Relaxed structures: Ge/Si on Si0.875Sn0.125(001)

Each layer is strained to the substrate's lattice, and an alloy is one quasirandom cell.

A superlattice of the two layers (Ge12Si12), relaxed in r2SCAN:
24
Lattice="3.9379 0 0 0 3.9379 0 0 0 33.1176" pbc="T T T"
Ge 0 0 0.698
Ge 1.969 0 2.133
Ge 1.969 1.969 3.563
Ge 0 1.969 4.992
Ge 0 0 6.422
Ge 1.969 0 7.853
Ge 1.969 1.969 9.284
Ge 0 1.969 10.714
Ge 0 0 12.145
Ge 1.969 0 13.574
Ge 1.969 1.969 15.003
Ge 0 1.969 16.439
Si 0 0 17.814
Si 1.969 0 19.138
Si 1.969 1.969 20.469
Si 0 1.969 21.8
Si 0 0 23.131
Si 1.969 0 24.462
Si 1.969 1.969 25.793
Si 0 1.969 27.123
Si 0 0 28.454
Si 1.969 0 29.785
Si 1.969 1.969 31.116
Si 0 1.969 32.44
